Relaxed crystal structures

Ag16InB15O32 (P1), relaxed in r2SCANh:
{"group": "P1", "cell": {"a": 7.812, "b": 7.853, "c": 15.85, "alpha": 80.52, "beta": 78.6, "gamma": 106.78}, "sites": [["In", "1a", 0.3153, 0.274, 0.0059], ["Ag", "1a", 0.229, 0.7746, 1.0024], ["Ag", "1a", 0.7575, 0.2959, 0.088], ["Ag", "1a", 0.2196, 0.7014, 0.2604], ["Ag", "1a", 0.7461, 0.2426, 0.3676], ["Ag", "1a", 0.2413, 0.7593, 0.4959], ["Ag", "1a", 0.7462, 0.2627, 0.6283], ["Ag", "1a", 0.2491, 0.7867, 0.7505], ["Ag", "1a", 0.7452, 0.2368, 0.9031], ["Ag", "1a", 0.0618, 0.492, 0.9213], ["Ag", "1a", 0.5014, 0.9314, 0.0911], ["Ag", "1a", -0.0129, 0.4569, 0.1848], ["Ag", "1a", 0.5044, 0.9836, 0.2997], ["Ag", "1a", -0.0072, 0.4796, 0.4427], ["Ag", "1a", 0.5135, 0.9986, 0.5585], ["Ag", "1a", 0.006, 0.5004, 0.6978], ["Ag", "1a", 0.5054, 0.0261, 0.8197], ["B", "1a", 0.8229, 0.7216, 0.0781], ["B", "1a", 0.3448, 0.222, 0.1955], ["B", "1a", 0.8475, 0.7443, 0.3317], ["B", "1a", 0.359, 0.2559, 0.4536], ["B", "1a", 0.8625, 0.7646, 0.5861], ["B", "1a", 0.3645, 0.2871, 0.712], ["B", "1a", 0.868, 0.7871, 0.8417], ["B", "1a", 0.9941, 0.049, 0.0248], ["B", "1a", 0.4856, 0.5483, 0.1314], ["B", "1a", 1.0067, 0.0782, 0.2625], ["B", "1a", 0.5026, 0.5959, 0.388], ["B", "1a", 0.0158, 0.1051, 0.5221], ["B", "1a", 0.517, 0.6253, 0.6488], ["B", "1a", 0.0228, 0.132, 0.7828], ["B", "1a", 0.5219, 0.6634, 0.8992], ["O", "1a", 0.1514, 0.0451, 0.9723], ["O", "1a", 0.6615, 0.5808, 0.0815], ["O", "1a", 0.1795, 0.0778, 0.2199], ["O", "1a", 0.681, 0.6024, 0.3532], ["O", "1a", 0.1914, 0.1127, 0.4809], ["O", "1a", 0.6918, 0.6265, 0.6109], ["O", "1a", 0.1965, 0.1452, 0.7369], ["O", "1a", 0.6945, 0.6547, 0.8645], ["O", "1a", 0.3708, 0.5077, 0.9147], ["O", "1a", 0.8302, 0.9003, 0.0502], ["O", "1a", 0.3504, 0.3795, 0.1337], ["O", "1a", 0.8594, 0.9159, 0.2881], ["O", "1a", 0.3621, 0.4277, 0.4154], ["O", "1a", 0.8734, 0.9385, 0.5463], ["O", "1a", 0.3709, 0.4605, 0.6742], ["O", "1a", 0.8821, 0.9659, 0.8073], ["O", "1a", 0.5321, 0.1902, 1.0148], ["O", "1a", 0.964, 0.6792, 0.1006], ["O", "1a", 0.4967, 0.2191, 0.2195], ["O", "1a", 0.9948, 0.7127, 0.3546], ["O", "1a", 0.5123, 0.2215, 0.4662], ["O", "1a", 0.0114, 0.7242, 0.6014], ["O", "1a", 0.5158, 0.2501, 0.7254], ["O", "1a", 0.0138, 0.7382, 0.8535], ["O", "1a", 1.0092, 0.2085, 0.0534], ["O", "1a", 0.4418, 0.6657, 0.1755], ["O", "1a", 0.9826, 0.2328, 0.2801], ["O", "1a", 0.46, 0.7472, 0.3974], ["O", "1a", 0.979, 0.2548, 0.5394], ["O", "1a", 0.4829, 0.7789, 0.6616], ["O", "1a", 0.9841, 0.2809, 0.8029], ["O", "1a", 0.4988, 0.8161, 0.9218]]}
